Relaxed structures from a DFT study of N on Se's site in free-standing monolayer WSe2 (2H) under 2% biaxial compression

They can include metastable forms and reference structures, such as a clean host or a free molecule. Learned potentials proposed many of the starting structures, and made any amorphous part.

A slab (NSe71W36, charge -2, net moment 1 μB), relaxed in r2SCAN+rVV10:
108
Lattice="19.3992 0 0 -9.6996 16.8002 0 0 0 19" pbc="T T F"
Se 0 1.867 7.645
Se 3.243 1.876 7.894
Se 6.469 1.87 7.946
Se 12.931 1.87 7.947
Se 16.159 1.881 7.891
Se -1.634 4.666 7.892
Se 1.633 4.669 7.898
Se 4.867 4.67 7.936
Se 14.541 4.67 7.927
Se -3.236 7.47 7.946
Se 0.003 7.476 7.927
Se 3.237 7.471 7.947
Se -6.465 13.065 7.947
Se 6.466 13.064 7.946
Se 9.702 13.052 7.94
Se -8.085 15.856 7.896
Se -4.839 15.86 7.917
Se 4.846 15.859 7.921
Se 8.087 15.854 7.895
Se 9.702 1.87 7.967
Se 8.084 4.665 7.969
Se 11.317 4.669 7.973
Se 6.469 7.475 7.967
Se 9.7 7.467 7.978
Se 12.932 7.468 7.971
Se -4.848 10.262 7.962
Se -1.621 10.267 7.959
Se 1.622 10.271 7.963
Se 4.857 10.262 7.953
Se 8.076 10.261 7.967
Se 11.321 10.264 7.974
Se -3.232 13.07 7.957
Se 0 13.068 7.962
Se 3.234 13.063 7.96
Se -1.62 15.865 7.957
Se 1.617 15.869 7.964
W -0.002 0.133 9.514
W -1.5 2.733 9.515
W 1.501 2.732 9.515
W 3.235 0.001 9.584
W 12.959 0 9.635
W 16.174 0.006 9.583
W 4.837 2.806 9.618
W 14.564 2.814 9.618
W -0.004 5.586 9.582
W 3.245 5.585 9.618
W 16.158 5.581 9.618
W -1.608 8.387 9.635
W 1.613 8.389 9.635
W -0.005 11.201 9.649
W -4.857 14.018 9.635
W -1.616 14.001 9.649
W 1.616 13.998 9.649
W 4.858 14.011 9.635
W 8.098 14.005 9.617
W 11.306 14.008 9.618
W -3.254 16.797 9.635
W 9.693 0.002 9.651
W 8.079 2.794 9.653
W 11.326 2.796 9.653
W 6.458 5.596 9.651
W 9.694 5.6 9.664
W 12.958 5.589 9.651
W -4.841 8.396 9.653
W 4.843 8.404 9.653
W 8.083 8.401 9.664
W 11.316 8.398 9.664
W -6.453 11.208 9.653
W -3.239 11.198 9.651
W 3.256 11.191 9.651
W 6.457 11.203 9.653
W 9.695 11.204 9.651
N -0.001 1.868 10.513
Se 3.135 1.878 11.259
Se 6.431 1.868 11.328
Se 9.702 1.867 11.341
Se 12.969 1.868 11.326
Se 16.266 1.882 11.26
Se -1.582 4.573 11.26
Se 1.581 4.577 11.255
Se 4.83 4.65 11.325
Se 14.578 4.649 11.333
Se 8.071 4.659 11.347
Se 11.329 4.663 11.342
Se -3.215 7.438 11.327
Se 0.002 7.422 11.308
Se 3.216 7.439 11.327
Se 6.457 7.467 11.348
Se 12.944 7.46 11.345
Se -4.846 10.263 11.346
Se -1.618 10.251 11.334
Se 1.619 10.255 11.33
Se 8.076 10.275 11.348
Se 11.321 10.279 11.341
Se -6.483 13.099 11.327
Se -3.244 13.08 11.336
Se 0 13.068 11.338
Se 3.246 13.074 11.333
Se 6.484 13.098 11.327
Se 9.702 13.093 11.32
Se -8.139 15.947 11.257
Se -4.885 15.887 11.32
Se -1.636 15.87 11.336
Se 1.633 15.874 11.328
Se 4.892 15.886 11.314
Se 8.141 15.945 11.258
Se 9.7 7.467 11.353
Se 4.855 10.263 11.355

A slab (NSe71W36, charge +1, net moment 2 μB), relaxed in HSE06:
108
Lattice="19.3288 0 0 -9.6644 16.7392 0 0 0 19" pbc="T T F"
Se 0.001 1.858 7.659
Se 3.235 1.863 7.894
Se 6.452 1.86 7.943
Se 12.877 1.86 7.944
Se 16.095 1.862 7.894
Se -1.621 4.662 7.892
Se 1.622 4.663 7.893
Se 4.84 4.652 7.939
Se 14.489 4.652 7.94
Se -3.224 7.448 7.943
Se 3.224 7.449 7.943
Se 0 7.457 7.922
Se -6.44 13.013 7.944
Se 6.44 13.013 7.943
Se 9.665 13.008 7.939
Se -8.046 15.795 7.892
Se -4.816 15.798 7.923
Se 4.816 15.798 7.924
Se 8.046 15.794 7.892
Se 9.664 1.861 7.963
Se 8.055 4.652 7.964
Se 11.274 4.652 7.965
Se 6.447 7.442 7.964
Se 9.665 7.438 7.972
Se 12.882 7.442 7.964
Se -4.835 10.227 7.962
Se -1.614 10.235 7.953
Se 1.613 10.236 7.953
Se 4.835 10.227 7.962
Se 8.052 10.227 7.964
Se 11.276 10.227 7.964
Se -3.217 13.016 7.953
Se 0 13.018 7.957
Se 3.216 13.017 7.953
Se -1.608 15.809 7.954
Se 1.606 15.809 7.954
W 0 0.105 9.51
W -1.511 2.735 9.512
W 1.512 2.737 9.513
W 3.221 0.002 9.581
W 6.434 0.002 9.629
W 12.895 0.001 9.629
W 16.108 0.003 9.581
W 4.821 2.784 9.612
W 8.048 2.789 9.646
W 11.281 2.79 9.646
W 14.508 2.783 9.612
W -3.214 5.574 9.612
W 0 5.575 9.579
W 3.216 5.575 9.611
W 6.436 5.578 9.644
W 12.894 5.578 9.644
W -4.828 8.362 9.645
W -1.605 8.365 9.628
W 1.606 8.366 9.628
W 4.828 8.362 9.645
W -6.443 11.167 9.646
W -3.223 11.161 9.644
W 0 11.156 9.641
W 3.224 11.161 9.644
W 6.443 11.167 9.645
W 9.664 11.163 9.644
W -8.059 13.962 9.612
W -4.835 13.952 9.629
W -1.61 13.951 9.642
W 1.61 13.951 9.642
W 4.835 13.952 9.629
W 8.059 13.96 9.612
W -0.001 16.737 9.644
W 9.664 5.575 9.655
W 8.054 8.372 9.655
W 11.275 8.372 9.655
N 0.002 1.854 10.453
Se 3.135 1.863 11.249
Se 16.195 1.862 11.249
Se -1.572 4.577 11.249
Se 1.573 4.579 11.248
Se -8.097 15.881 11.248
Se 8.097 15.88 11.248
Se 6.417 1.858 11.318
Se 9.664 1.858 11.33
Se 12.912 1.858 11.318
Se 4.806 4.634 11.309
Se 8.044 4.646 11.335
Se 11.285 4.646 11.335
Se 14.523 4.633 11.309
Se -3.204 7.419 11.317
Se 0 7.408 11.301
Se 3.205 7.419 11.317
Se 6.436 7.436 11.335
Se 9.665 7.438 11.341
Se 12.893 7.435 11.335
Se -4.832 10.228 11.33
Se -1.611 10.22 11.324
Se 1.611 10.221 11.324
Se 4.832 10.228 11.33
Se 8.053 10.24 11.335
Se 11.275 10.24 11.335
Se -6.456 13.044 11.317
Se -3.228 13.026 11.325
Se 0 13.018 11.328
Se 3.228 13.026 11.325
Se 6.456 13.044 11.317
Se 9.664 13.047 11.31
Se -4.859 15.822 11.303
Se -1.622 15.813 11.325
Se 1.621 15.814 11.325
Se 4.859 15.822 11.302

A slab (NSe71W36, charge +1), relaxed in rev-vdW-DF2:
108
Lattice="19.4298 0 0 -9.7149 16.8267 0 0 0 19" pbc="T T F"
Se 0.001 1.867 7.634
Se 3.264 1.87 7.882
Se 6.492 1.867 7.926
Se 9.716 1.873 7.945
Se 12.943 1.868 7.933
Se 16.169 1.869 7.873
Se -1.628 4.69 7.876
Se 1.628 4.687 7.892
Se 4.864 4.678 7.928
Se 11.332 4.676 7.946
Se 14.563 4.68 7.925
Se -3.242 7.487 7.933
Se 0 7.502 7.908
Se 3.243 7.491 7.926
Se 6.479 7.48 7.947
Se 12.951 7.479 7.945
Se -4.859 10.281 7.947
Se -1.621 10.29 7.937
Se 1.62 10.291 7.938
Se 4.86 10.281 7.95
Se -6.464 13.074 7.924
Se -3.235 13.084 7.94
Se 0 13.088 7.941
Se 3.233 13.083 7.94
Se 6.465 13.076 7.924
Se 9.716 13.084 7.93
Se -8.087 15.871 7.892
Se -4.838 15.881 7.909
Se -1.614 15.89 7.939
Se 1.612 15.891 7.937
Se 4.838 15.881 7.909
Se 8.09 15.876 7.898
Se 8.1 4.676 7.95
Se 9.716 7.478 7.956
Se 8.096 10.28 7.95
Se 11.334 10.279 7.952
W 0.008 0.124 9.533
W 1.532 2.739 9.525
W -1.547 2.756 9.514
W 3.24 0.001 9.587
W 6.472 0 9.636
W 9.715 0.002 9.649
W 16.186 0.004 9.589
W 4.862 2.8 9.619
W 14.588 2.802 9.616
W -3.223 5.595 9.616
W -0.005 5.614 9.589
W 3.229 5.613 9.62
W 6.471 5.608 9.65
W 12.956 5.607 9.648
W -1.614 8.413 9.635
W 1.618 8.41 9.634
W -3.238 11.218 9.649
W -0.002 11.217 9.647
W 3.238 11.217 9.65
W -8.081 14.015 9.622
W -4.862 14.027 9.636
W -1.618 14.022 9.647
W 1.619 14.025 9.647
W 4.861 14.026 9.635
W 8.081 14.019 9.623
W 3.241 16.822 9.635
W 8.092 2.801 9.651
W 11.337 2.805 9.65
W 9.717 5.607 9.659
W 4.853 8.406 9.652
W 8.093 8.412 9.66
W 11.339 8.411 9.66
W 14.573 8.409 9.651
W -6.477 11.224 9.652
W 6.481 11.227 9.652
W 9.713 11.226 9.651
N -0.002 1.875 10.433
Se 3.171 1.872 11.275
Se 6.459 1.865 11.347
Se 12.978 1.867 11.339
Se 16.269 1.873 11.278
Se -1.579 4.603 11.275
Se 1.579 4.609 11.267
Se 4.834 4.659 11.335
Se 14.596 4.661 11.332
Se -3.223 7.458 11.338
Se -0.001 7.457 11.331
Se 3.224 7.464 11.348
Se -3.244 13.093 11.35
Se 9.716 13.117 11.338
Se -8.129 15.95 11.272
Se -4.877 15.905 11.331
Se 4.876 15.906 11.332
Se 8.13 15.954 11.267
Se 9.716 1.87 11.357
Se 8.089 4.67 11.359
Se 11.343 4.67 11.362
Se 6.469 7.474 11.363
Se 9.716 7.477 11.366
Se 12.962 7.472 11.363
Se -4.856 10.281 11.357
Se -1.618 10.276 11.352
Se 1.616 10.276 11.351
Se 4.858 10.282 11.355
Se 8.096 10.29 11.361
Se 11.334 10.29 11.359
Se -6.478 13.103 11.353
Se 0 13.088 11.354
Se 3.243 13.093 11.35
Se 6.478 13.104 11.353
Se -1.626 15.895 11.35
Se 1.625 15.896 11.352

A slab (NSe71W36, net moment 1 μB), relaxed in rev-vdW-DF2:
108
Lattice="19.4298 0 0 -9.7149 16.8267 0 0 0 19" pbc="T T F"
Se 0 1.869 7.636
Se 3.254 1.873 7.878
Se 6.485 1.869 7.927
Se 9.715 1.872 7.945
Se 12.945 1.869 7.927
Se 16.176 1.873 7.878
Se -1.63 4.686 7.878
Se 1.63 4.686 7.878
Se 4.865 4.679 7.924
Se 8.098 4.676 7.948
Se 11.331 4.676 7.948
Se 14.564 4.679 7.924
Se -3.242 7.486 7.927
Se 0 7.496 7.907
Se 3.242 7.486 7.927
Se 6.479 7.48 7.948
Se 12.95 7.48 7.948
Se -4.86 10.282 7.945
Se -1.621 10.288 7.937
Se 1.621 10.288 7.937
Se 4.86 10.282 7.945
Se 8.096 10.28 7.948
Se 11.334 10.28 7.948
Se -6.472 13.08 7.927
Se -3.235 13.084 7.937
Se 0 13.087 7.94
Se 3.235 13.084 7.937
Se 6.472 13.08 7.927
Se 9.715 13.078 7.924
Se -8.091 15.876 7.878
Se -4.842 15.883 7.907
Se -1.614 15.891 7.937
Se 1.614 15.891 7.937
Se 4.842 15.883 7.907
Se 8.091 15.876 7.878
Se 9.715 7.479 7.955
W 0 0.11 9.517
W -1.524 2.749 9.517
W 1.524 2.749 9.517
W 3.235 0.002 9.583
W 6.47 0 9.632
W 9.715 0.001 9.647
W 12.96 0 9.632
W 16.195 0.002 9.583
W 4.848 2.801 9.616
W 8.09 2.803 9.649
W 11.34 2.803 9.649
W 14.582 2.802 9.616
W -3.231 5.602 9.616
W 0 5.605 9.583
W 3.231 5.603 9.616
W 6.471 5.606 9.648
W 12.958 5.606 9.647
W -4.853 8.409 9.649
W -1.616 8.408 9.632
W 1.616 8.408 9.632
W 4.853 8.409 9.649
W -6.478 11.224 9.649
W -3.239 11.217 9.647
W 0 11.217 9.644
W 3.239 11.217 9.647
W 6.478 11.224 9.649
W 9.715 11.224 9.647
W -8.098 14.032 9.616
W -4.861 14.028 9.632
W -1.62 14.023 9.644
W 1.62 14.023 9.644
W 4.861 14.028 9.632
W 8.098 14.032 9.616
W 9.715 5.607 9.658
W 8.094 8.414 9.658
W 11.336 8.414 9.658
N 0 1.87 10.461
Se 3.155 1.873 11.271
Se 6.451 1.867 11.341
Se 12.98 1.867 11.34
Se 16.276 1.873 11.271
Se -1.58 4.6 11.271
Se 1.58 4.6 11.271
Se 4.832 4.66 11.333
Se 14.597 4.66 11.332
Se 0 7.447 11.325
Se -3.223 7.457 11.34
Se 3.223 7.457 11.341
Se -1.618 10.273 11.347
Se 1.618 10.273 11.347
Se -6.487 13.111 11.34
Se -3.246 13.094 11.347
Se 3.246 13.094 11.347
Se 6.487 13.111 11.341
Se 9.715 13.116 11.332
Se -4.885 15.908 11.325
Se -1.628 15.895 11.347
Se 1.628 15.895 11.347
Se 4.885 15.908 11.325
Se -8.141 15.963 11.271
Se 8.14 15.963 11.271
Se 9.715 1.869 11.353
Se 8.087 4.67 11.358
Se 11.342 4.67 11.358
Se 6.469 7.474 11.358
Se 9.715 7.479 11.364
Se 12.961 7.474 11.358
Se -4.857 10.283 11.353
Se 4.857 10.283 11.353
Se 8.096 10.292 11.358
Se 11.334 10.292 11.358
Se 0 13.087 11.351

A slab (NSe71W36, charge -1), relaxed in rev-vdW-DF2:
108
Lattice="19.4298 0 0 -9.7149 16.8267 0 0 0 19" pbc="T T F"
Se 0 1.87 7.633
Se 3.245 1.88 7.877
Se 6.479 1.871 7.93
Se 12.95 1.871 7.931
Se 16.184 1.879 7.877
Se -1.631 4.676 7.877
Se 1.632 4.676 7.877
Se 4.869 4.681 7.924
Se 14.561 4.681 7.925
Se -3.241 7.481 7.931
Se 0 7.488 7.911
Se 3.241 7.48 7.931
Se -1.62 10.285 7.942
Se 1.621 10.285 7.942
Se -6.476 13.084 7.93
Se -3.237 13.085 7.942
Se 0 13.087 7.945
Se 3.237 13.085 7.942
Se 6.476 13.084 7.93
Se 9.715 13.074 7.924
Se -8.101 15.881 7.877
Se -4.85 15.887 7.91
Se -1.616 15.892 7.942
Se 1.616 15.892 7.942
Se 4.85 15.887 7.911
Se 8.1 15.88 7.877
Se 9.715 1.872 7.95
Se 8.099 4.675 7.952
Se 11.331 4.675 7.953
Se 6.479 7.481 7.952
Se 9.715 7.478 7.96
Se 12.951 7.481 7.953
Se -4.859 10.282 7.95
Se 4.859 10.282 7.95
Se 8.095 10.28 7.952
Se 11.335 10.279 7.952
W 0 0.129 9.516
W -1.508 2.74 9.517
W 1.507 2.74 9.517
W 3.226 0.007 9.583
W 6.466 0.001 9.634
W 12.964 0.001 9.635
W 16.204 0.007 9.583
W 4.844 2.808 9.618
W 14.586 2.808 9.618
W 0 5.595 9.583
W 3.235 5.595 9.618
W 16.195 5.595 9.618
W -1.615 8.404 9.635
W 1.615 8.404 9.635
W 0 11.216 9.648
W -4.864 14.031 9.634
W -1.621 14.023 9.648
W 1.621 14.023 9.648
W 4.864 14.031 9.635
W 8.106 14.032 9.618
W 11.324 14.032 9.617
W 9.715 0 9.65
W 8.087 2.801 9.652
W 11.342 2.801 9.652
W 6.473 5.607 9.651
W 9.715 5.607 9.663
W 12.957 5.607 9.651
W -4.85 8.408 9.652
W 4.85 8.408 9.652
W 8.094 8.414 9.662
W 11.336 8.414 9.662
W -6.478 11.227 9.652
W -3.238 11.218 9.65
W 3.238 11.218 9.65
W 6.478 11.227 9.652
W 9.715 11.222 9.65
N -0.001 1.87 10.516
Se 3.14 1.881 11.275
Se 6.442 1.869 11.342
Se 12.988 1.869 11.342
Se 16.29 1.881 11.276
Se -1.58 4.583 11.276
Se 1.58 4.583 11.276
Se 4.834 4.66 11.335
Se 14.596 4.66 11.335
Se -3.22 7.449 11.342
Se 0 7.435 11.324
Se 3.22 7.449 11.342
Se -1.618 10.27 11.349
Se 1.618 10.27 11.349
Se -6.493 13.118 11.342
Se -3.249 13.096 11.349
Se 3.249 13.095 11.349
Se 6.493 13.118 11.342
Se 9.715 13.115 11.335
Se -4.895 15.914 11.323
Se -1.632 15.897 11.349
Se 1.631 15.897 11.349
Se 4.895 15.914 11.324
Se -8.155 15.971 11.275
Se 8.155 15.971 11.275
Se 9.715 1.869 11.355
Se 8.087 4.668 11.361
Se 11.343 4.669 11.361
Se 6.467 7.473 11.361
Se 9.715 7.479 11.367
Se 12.962 7.473 11.361
Se -4.857 10.283 11.355
Se 4.857 10.283 11.355
Se 8.096 10.294 11.361
Se 11.334 10.293 11.361
Se 0 13.087 11.353
